Relaxed structures from a DFT study of H on N's site at the perfect basal screw dislocation in GaN (P63mc)

They can include metastable forms and reference structures, such as a clean host or a free molecule. Learned potentials proposed many of the starting structures, and made any amorphous part.

The defect in the dipole's cell (Ga288HN287, charge +1, net moment 1 μB), relaxed in r2SCAN:
576
Lattice="16.6421 -15.5336 1.5917 16.5744 15.5336 -1.592 0 0 12.7345" pbc="T T T"
N 23.268 7.466 -0.72
Ga 10.364 8.08 -0.618
N 12.205 7.448 -0.47
Ga 21.424 8.108 -0.531
N 21.436 10.051 -0.504
Ga 12.209 10.666 -0.484
N 21.439 4.883 -0.404
Ga 12.217 5.497 -0.411
N 17.736 7.457 -0.409
Ga 15.895 8.09 -0.398
N 15.9 10.04 -0.402
Ga 17.738 10.681 -0.401
N 15.903 4.861 -0.308
Ga 17.732 5.508 -0.322
N 17.735 12.63 -0.328
Ga 15.896 13.263 -0.302
N 12.202 2.26 -0.175
Ga 21.391 2.937 -0.189
N 17.723 2.269 -0.115
Ga 15.887 2.912 -0.133
Ga 17.76 0.321 0.141
N 15.931 -0.32 0.153
Ga 12.239 0.315 0.187
N 3.861 2.272 0.205
N 26.122 2.252 0.215
Ga 29.765 2.911 0.163
N 17.77 -2.903 0.347
Ga 15.929 -2.27 0.311
N 21.448 -0.325 0.257
N 12.247 -2.915 0.391
N 10.428 -0.325 0.379
Ga 23.259 0.336 0.4
Ga 10.413 -2.268 0.53
Ga 21.458 -2.275 0.453
Ga 24.467 3.09 0.538
N 10.407 -5.486 0.638
Ga 7.609 2.901 0.563
N 7.612 4.85 0.616
Ga 26.113 5.553 0.578
Ga 23.31 -4.85 0.681
N 23.302 -2.885 0.673
Ga 6.702 -4.844 0.926
N 24.262 4.916 0.901
Ga 24.203 8.088 0.862
N 27.01 -5.499 0.952
N 6.692 -2.894 0.957
Ga 9.442 5.485 0.97
N 9.43 7.439 0.958
Ga 27.016 -2.273 1.063
N 20.496 7.472 1.076
Ga 13.133 8.084 1.128
N 13.137 10.034 1.112
Ga 20.504 10.68 1.108
N 28.848 -2.917 1.202
Ga 4.855 -2.271 1.168
N 27.018 -0.319 1.199
N 9.392 2.246 1.248
N 13.146 4.857 1.204
Ga 20.481 5.536 1.174
N 14.974 7.451 1.194
Ga 18.653 8.102 1.174
N 18.663 10.048 1.183
Ga 14.975 10.673 1.191
Ga 6.645 0.348 1.313
N 18.659 4.869 1.277
Ga 14.978 5.501 1.27
N 14.972 12.623 1.273
Ga 18.659 13.266 1.271
N 4.838 -0.322 1.385
N 32.534 -0.321 1.446
Ga 28.845 0.31 1.393
N 20.459 2.269 1.437
Ga 13.132 2.909 1.406
Ga 1.149 0.325 1.473
N 14.965 2.268 1.473
Ga 18.62 2.919 1.456
N 15.013 -13.268 1.706
Ga 18.682 -12.614 1.744
Ga 14.998 0.319 1.725
N 28.822 2.258 1.738
N 13.175 -0.324 1.795
N 18.697 -0.316 1.766
Ga 20.526 0.326 1.807
Ga 4.795 2.923 1.837
N 18.698 -10.664 1.906
Ga 15.024 -10.031 1.906
N 15.008 -2.91 1.917
Ga 18.692 -2.269 1.933
Ga 27.014 2.917 1.882
N 13.185 -10.676 1.958
Ga 20.535 -10.023 1.999
N 15.009 -8.082 1.986
Ga 13.173 -7.443 2.048
Ga 18.695 -7.441 2.011
N 18.698 -5.489 2.01
Ga 15.01 -4.859 1.995
N 20.533 -2.9 2.049
Ga 13.17 -2.272 1.958
Ga 9.444 0.318 1.961
N 6.589 2.239 2.025
N 20.534 -8.074 2.103
N 13.171 -5.498 2.069
Ga 20.538 -4.857 2.093
N 24.246 -0.255 2.138
N 27 4.851 2.13
N 9.478 -8.058 2.203
Ga 9.473 -4.856 2.248
N 9.463 -2.909 2.162
Ga 6.663 5.485 2.197
Ga 24.235 -7.453 2.313
N 24.241 -5.494 2.291
Ga 24.238 -2.25 2.275
N 7.634 -5.497 2.495
Ga 26.077 -4.858 2.529
Ga 7.641 -2.257 2.54
N 23.269 7.411 2.467
N 26.062 -2.897 2.618
N 10.388 4.848 2.602
Ga 23.261 5.455 2.554
Ga 10.366 8.075 2.562
N 12.207 7.446 2.713
Ga 21.432 8.086 2.657
N 21.438 10.036 2.68
Ga 12.209 10.666 2.698
N 3.923 -2.904 2.76
Ga 29.777 -2.277 2.818
N 7.686 -0.315 2.754
Ga 26.05 0.327 2.794
H 22.869 2.589 2.848
Ga 10.377 2.904 2.838
N 21.398 4.913 2.775
Ga 12.218 5.496 2.772
N 17.737 7.458 2.774
Ga 15.894 8.091 2.786
N 15.9 10.04 2.781
Ga 17.737 10.682 2.783
N 15.902 4.863 2.876
Ga 17.732 5.511 2.864
N 17.734 12.63 2.855
Ga 15.896 13.263 2.88
N 2.078 -0.318 3.039
N 29.774 -0.325 2.973
Ga 3.902 0.337 3.025
N 12.203 2.26 3.007
Ga 21.262 3 2.995
Ga 31.605 0.317 3.053
N 17.713 2.272 3.072
Ga 15.88 2.913 3.052
N 17.759 -13.263 3.313
Ga 15.931 -12.622 3.316
N 15.928 -0.321 3.335
Ga 17.753 0.324 3.324
Ga 29.745 2.906 3.348
Ga 12.238 0.315 3.37
N 25.952 2.249 3.408
N 3.861 2.271 3.388
N 15.939 -10.673 3.485
Ga 17.776 -10.028 3.504
N 17.768 -2.905 3.529
Ga 15.927 -2.271 3.495
N 21.484 -0.309 3.459
N 21.463 -10.66 3.592
Ga 12.267 -10.032 3.578
N 12.24 -8.086 3.644
N 17.771 -8.078 3.594
Ga 15.932 -7.444 3.58
N 15.933 -5.495 3.588
Ga 17.771 -4.857 3.593
N 12.244 -2.92 3.575
Ga 21.461 -2.281 3.644
N 10.428 -0.327 3.562
Ga 21.465 -7.447 3.711
N 21.47 -5.492 3.7
Ga 12.244 -4.865 3.667
Ga 10.412 -2.27 3.713
Ga 7.61 2.9 3.747
Ga 10.402 -7.449 3.801
N 10.403 -5.503 3.829
Ga 23.34 0.205 3.772
N 7.613 4.85 3.799
Ga 26.019 5.445 3.767
N 23.302 -8.093 3.882
Ga 23.309 -4.859 3.863
N 23.304 -2.894 3.862
Ga 24.197 8.073 4.04
N 27.013 -5.505 4.127
Ga 6.7 -4.849 4.11
N 6.691 -2.898 4.141
N 24.182 4.718 4.108
N 9.432 7.438 4.142
Ga 24.114 2.71 4.171
Ga 9.443 5.484 4.154
Ga 27.014 -2.273 4.251
N 20.496 7.469 4.269
Ga 13.133 8.082 4.312
N 13.137 10.032 4.295
Ga 20.506 10.674 4.29
N 28.848 -2.917 4.384
Ga 4.855 -2.272 4.352
N 27.016 -0.32 4.388
N 9.392 2.245 4.431
N 13.146 4.855 4.388
Ga 20.479 5.535 4.389
N 14.975 7.451 4.378
Ga 18.654 8.101 4.36
N 18.663 10.046 4.366
Ga 14.975 10.672 4.374
Ga 6.645 0.348 4.497
N 18.655 4.872 4.465
Ga 14.978 5.501 4.455
N 14.974 12.622 4.456
Ga 18.66 13.264 4.455
N 4.838 -0.323 4.568
N 32.535 -0.321 4.626
Ga 28.839 0.311 4.576
N 20.439 2.275 4.612
Ga 13.13 2.909 4.591
Ga 18.611 2.923 4.65
Ga 1.149 0.324 4.655
N 14.963 2.267 4.659
N 14.999 -13.268 4.89
Ga 18.682 -12.615 4.927
N 18.686 -0.319 4.943
Ga 14.996 0.318 4.908
N 28.781 2.259 4.914
N 13.173 -0.327 4.977
Ga 20.508 0.33 4.981
Ga 4.796 2.923 5.02
N 13.179 -10.681 5.145
N 18.698 -10.665 5.09
Ga 15.018 -10.034 5.09
N 15.006 -2.912 5.1
Ga 13.168 -2.275 5.141
Ga 18.689 -2.272 5.116
Ga 9.444 0.317 5.144
Ga 26.948 2.899 5.051
Ga 20.535 -10.026 5.183
N 15.007 -8.085 5.169
Ga 13.17 -7.449 5.231
Ga 18.694 -7.443 5.195
N 18.696 -5.492 5.193
Ga 15.008 -4.861 5.178
N 20.528 -2.909 5.229
N 6.59 2.238 5.209
N 20.533 -8.077 5.286
N 13.17 -5.503 5.252
Ga 20.536 -4.864 5.276
N 9.461 -2.911 5.345
N 26.979 4.836 5.317
N 9.45 -8.127 5.39
Ga 9.469 -4.858 5.43
N 24.32 -0.419 5.397
Ga 6.663 5.483 5.382
Ga 24.236 -7.458 5.497
N 24.243 -5.499 5.477
Ga 24.263 -2.342 5.499
N 23.27 7.409 5.648
N 7.632 -5.508 5.676
Ga 26.091 -4.886 5.716
Ga 7.64 -2.257 5.723
Ga 23.262 5.448 5.717
N 26.095 -2.94 5.809
N 10.388 4.846 5.787
Ga 10.368 8.069 5.751
Ga 21.435 8.086 5.844
N 3.923 -2.908 5.943
N 7.686 -0.316 5.937
N 12.209 7.444 5.898
N 21.439 10.036 5.865
Ga 12.214 10.658 5.884
Ga 29.779 -2.278 6
Ga 26.068 0.283 6.016
N 23.133 2.183 5.994
Ga 10.377 2.903 6.022
N 21.419 4.863 5.962
Ga 12.219 5.494 5.957
N 17.736 7.457 5.959
Ga 15.895 8.09 5.97
N 15.9 10.039 5.964
Ga 17.738 10.68 5.968
N 17.736 12.628 6.039
N 15.901 4.861 6.061
Ga 17.731 5.51 6.053
Ga 15.898 13.262 6.062
N 2.079 -0.32 6.221
N 29.78 -0.326 6.151
Ga 3.903 0.336 6.208
Ga 31.609 0.317 6.233
N 12.203 2.259 6.192
Ga 15.879 2.912 6.239
Ga 21.367 2.916 6.174
N 17.711 2.269 6.26
N 17.758 -13.263 6.495
Ga 15.929 -12.622 6.495
N 15.924 -0.322 6.519
Ga 17.75 0.321 6.508
Ga 29.74 2.908 6.514
N 21.44 -0.338 6.628
Ga 12.238 0.314 6.553
N 3.862 2.271 6.571
N 15.938 -10.673 6.666
Ga 17.775 -10.029 6.687
N 17.766 -2.907 6.712
Ga 15.926 -2.272 6.678
N 10.428 -0.327 6.745
N 25.997 2.233 6.656
N 21.463 -10.66 6.776
Ga 12.243 -10.04 6.753
N 12.233 -8.091 6.824
N 17.77 -8.079 6.778
Ga 15.931 -7.445 6.762
N 15.932 -5.496 6.771
Ga 12.241 -4.869 6.847
Ga 17.77 -4.859 6.776
N 12.243 -2.922 6.758
Ga 21.456 -2.29 6.827
Ga 23.249 0.308 6.786
Ga 21.462 -7.453 6.895
N 21.464 -5.5 6.884
Ga 10.411 -2.27 6.895
Ga 7.61 2.9 6.931
Ga 10.393 -7.461 6.965
N 10.4 -5.511 7.004
N 7.613 4.849 6.984
Ga 26.054 5.495 6.954
N 23.302 -8.095 7.067
Ga 23.304 -4.88 7.058
N 23.289 -2.929 7.061
Ga 24.201 8.079 7.217
N 27.018 -5.514 7.322
Ga 6.701 -4.851 7.29
N 6.691 -2.899 7.323
Ga 24.233 2.908 7.327
N 24.224 4.845 7.312
Ga 9.444 5.482 7.339
N 9.432 7.434 7.329
Ga 27.03 -2.293 7.438
Ga 4.855 -2.273 7.535
N 20.501 7.456 7.45
Ga 13.135 8.081 7.497
Ga 18.659 8.095 7.543
N 13.14 10.03 7.482
N 18.665 10.043 7.55
Ga 20.505 10.678 7.472
N 28.862 -2.926 7.57
N 27.05 -0.341 7.583
N 9.392 2.245 7.616
N 13.146 4.855 7.573
N 18.661 4.868 7.649
Ga 14.978 5.5 7.64
Ga 20.493 5.51 7.558
N 14.976 7.45 7.563
Ga 14.978 10.671 7.559
N 14.979 12.62 7.641
Ga 18.659 13.265 7.638
Ga 6.644 0.348 7.681
N 4.838 -0.324 7.751
N 32.537 -0.321 7.807
Ga 1.152 0.325 7.837
Ga 28.863 0.306 7.763
N 14.964 2.267 7.845
N 20.447 2.265 7.799
Ga 13.131 2.908 7.776
Ga 18.629 2.918 7.83
N 14.997 -13.267 8.065
Ga 18.683 -12.615 8.108
N 18.679 -0.322 8.128
Ga 14.996 0.318 8.093
N 28.828 2.255 8.101
N 13.173 -0.326 8.161
Ga 20.5 0.327 8.164
Ga 4.795 2.923 8.204
Ga 27.019 2.91 8.221
N 13.175 -10.679 8.318
N 18.698 -10.665 8.272
Ga 15.014 -10.033 8.268
N 15.007 -2.912 8.284
Ga 13.168 -2.274 8.323
Ga 18.686 -2.274 8.299
Ga 9.445 0.317 8.328
Ga 20.535 -10.026 8.367
N 15.005 -8.084 8.351
Ga 13.167 -7.448 8.408
Ga 18.694 -7.443 8.378
N 13.169 -5.501 8.433
N 18.695 -5.492 8.377
Ga 15.007 -4.861 8.361
N 20.525 -2.909 8.416
N 6.589 2.238 8.393
N 20.532 -8.078 8.472
Ga 20.535 -4.863 8.461
N 9.463 -2.91 8.527
N 24.293 -0.329 8.478
N 27.004 4.85 8.498
N 9.464 -8.094 8.576
Ga 9.471 -4.859 8.608
Ga 24.25 -2.28 8.648
Ga 6.663 5.484 8.566
Ga 24.237 -7.462 8.684
N 24.245 -5.507 8.665
N 23.269 7.447 8.837
N 7.633 -5.503 8.857
Ga 26.083 -4.874 8.899
Ga 7.641 -2.257 8.905
Ga 23.262 5.506 8.902
Ga 10.366 8.075 8.934
N 26.076 -2.921 8.989
N 10.388 4.846 8.972
Ga 21.428 8.095 9.024
N 21.437 10.043 9.048
N 3.923 -2.905 9.126
N 7.687 -0.316 9.12
N 23.178 2.208 9.108
N 21.436 4.872 9.146
Ga 12.218 5.495 9.141
N 12.207 7.446 9.082
N 17.738 7.455 9.142
N 15.901 10.038 9.149
Ga 12.212 10.661 9.067
Ga 29.786 -2.281 9.186
Ga 26.069 0.297 9.165
Ga 10.377 2.903 9.207
N 15.904 4.861 9.245
Ga 17.735 5.507 9.234
Ga 15.896 8.089 9.154
Ga 17.739 10.679 9.15
N 17.736 12.628 9.223
Ga 15.898 13.262 9.249
N 29.793 -0.33 9.339
Ga 21.395 2.921 9.34
N 2.077 -0.319 9.405
Ga 3.902 0.337 9.392
Ga 31.62 0.317 9.418
N 12.203 2.259 9.376
N 17.719 2.27 9.444
Ga 15.886 2.912 9.422
N 17.76 -13.263 9.675
Ga 15.933 -12.621 9.671
N 15.925 -0.321 9.703
Ga 12.239 0.315 9.738
Ga 17.751 0.323 9.692
Ga 29.775 2.913 9.696
N 15.938 -10.672 9.845
N 21.451 -0.321 9.806
N 3.86 2.272 9.754
N 26.058 2.252 9.817
Ga 12.264 -10.029 9.936
Ga 17.776 -10.028 9.868
Ga 15.932 -7.444 9.943
N 12.246 -2.917 9.941
N 17.766 -2.906 9.898
Ga 15.926 -2.271 9.861
N 10.428 -0.326 9.928
Ga 23.261 0.335 9.93
N 21.463 -10.66 9.96
N 12.242 -8.082 10.009
N 17.77 -8.078 9.961
N 15.931 -5.495 9.954
Ga 12.246 -4.862 10.03
Ga 17.77 -4.857 9.96
Ga 21.46 -2.277 10.005
Ga 10.406 -7.439 10.147
Ga 21.465 -7.448 10.079
N 21.47 -5.493 10.067
Ga 10.413 -2.268 10.078
Ga 7.61 2.901 10.115
Ga 26.084 5.526 10.129
N 10.405 -5.494 10.188
Ga 23.309 -4.859 10.233
N 23.299 -2.899 10.226
N 7.613 4.85 10.168
N 23.301 -8.096 10.253
Ga 24.328 2.97 10.342
Ga 24.208 8.104 10.402
N 27.014 -5.505 10.504
Ga 6.7 -4.847 10.472
N 6.691 -2.895 10.506
N 24.243 4.877 10.485
Ga 9.443 5.486 10.522
N 9.43 7.44 10.511
Ga 27.025 -2.283 10.613
N 20.5 7.459 10.632
Ga 4.855 -2.271 10.717
N 27.045 -0.329 10.747
Ga 20.495 5.514 10.735
N 14.974 7.451 10.746
Ga 13.133 8.083 10.68
Ga 18.658 8.096 10.725
N 13.137 10.033 10.666
N 18.665 10.044 10.734
Ga 14.976 10.672 10.742
Ga 20.503 10.684 10.655
N 28.857 -2.922 10.752
N 9.392 2.245 10.8
N 13.146 4.856 10.756
N 18.666 4.868 10.831
Ga 14.978 5.501 10.822
N 14.974 12.622 10.825
Ga 18.659 13.267 10.822
N 4.838 -0.322 10.935
Ga 6.644 0.349 10.864
Ga 28.866 0.306 10.94
N 32.538 -0.321 10.997
Ga 1.152 0.326 11.023
N 14.965 2.267 11.027
N 20.477 2.276 10.984
Ga 13.132 2.909 10.959
Ga 18.646 2.918 11.007
N 15.02 -13.268 11.249
Ga 18.682 -12.614 11.292
N 13.175 -0.324 11.346
N 18.689 -0.318 11.31
Ga 14.999 0.319 11.277
Ga 20.513 0.335 11.348
N 28.863 2.255 11.276
Ga 4.794 2.924 11.388
Ga 27.077 2.927 11.383
N 13.189 -10.675 11.502
N 18.697 -10.664 11.455
Ga 15.026 -10.03 11.452
N 15.011 -8.081 11.535
Ga 15.011 -4.858 11.545
N 15.008 -2.91 11.469
Ga 13.17 -2.271 11.508
Ga 18.691 -2.27 11.481
Ga 9.445 0.317 11.512
Ga 20.535 -10.023 11.55
Ga 13.175 -7.441 11.592
Ga 18.694 -7.441 11.562
N 13.172 -5.496 11.617
N 18.697 -5.49 11.56
Ga 20.537 -4.859 11.642
N 20.53 -2.905 11.596
N 6.588 2.239 11.576
N 20.533 -8.074 11.655
N 9.464 -2.902 11.71
N 24.288 -0.308 11.657
N 27.019 4.864 11.674
Ga 6.662 5.486 11.749
N 9.472 -8.072 11.757
N 24.242 -5.495 11.845
Ga 9.475 -4.847 11.793
Ga 24.249 -2.262 11.822
Ga 24.235 -7.453 11.866
N 7.637 -5.486 12.042
Ga 26.081 -4.864 12.08
Ga 7.64 -2.255 12.089
Ga 23.253 5.538 12.075
N 26.074 -2.908 12.168
N 10.388 4.848 12.154
N 3.922 -2.901 12.309
N 7.686 -0.314 12.304
Ga 26.07 0.298 12.328
Ga 29.78 -2.279 12.37
N 23.141 2.183 12.43
Ga 10.376 2.904 12.39
N 29.781 -0.327 12.527
N 2.077 -0.318 12.591
Ga 3.902 0.337 12.576
Ga 31.612 0.317 12.605
N 17.762 -13.262 12.862
Ga 15.935 -12.621 12.863
N 15.94 -10.671 13.033
N 21.463 -10.659 13.143
Ga 12.281 -10.021 13.119
Ga 17.777 -10.027 13.054
N 17.771 -8.077 13.146
Ga 15.933 -7.442 13.129
N 15.933 -5.493 13.139
Ga 17.773 -4.855 13.144
N 12.248 -8.077 13.192
Ga 12.249 -4.858 13.216
Ga 10.415 -7.425 13.332
Ga 21.465 -7.443 13.262
N 21.471 -5.487 13.251
N 23.301 -8.092 13.435
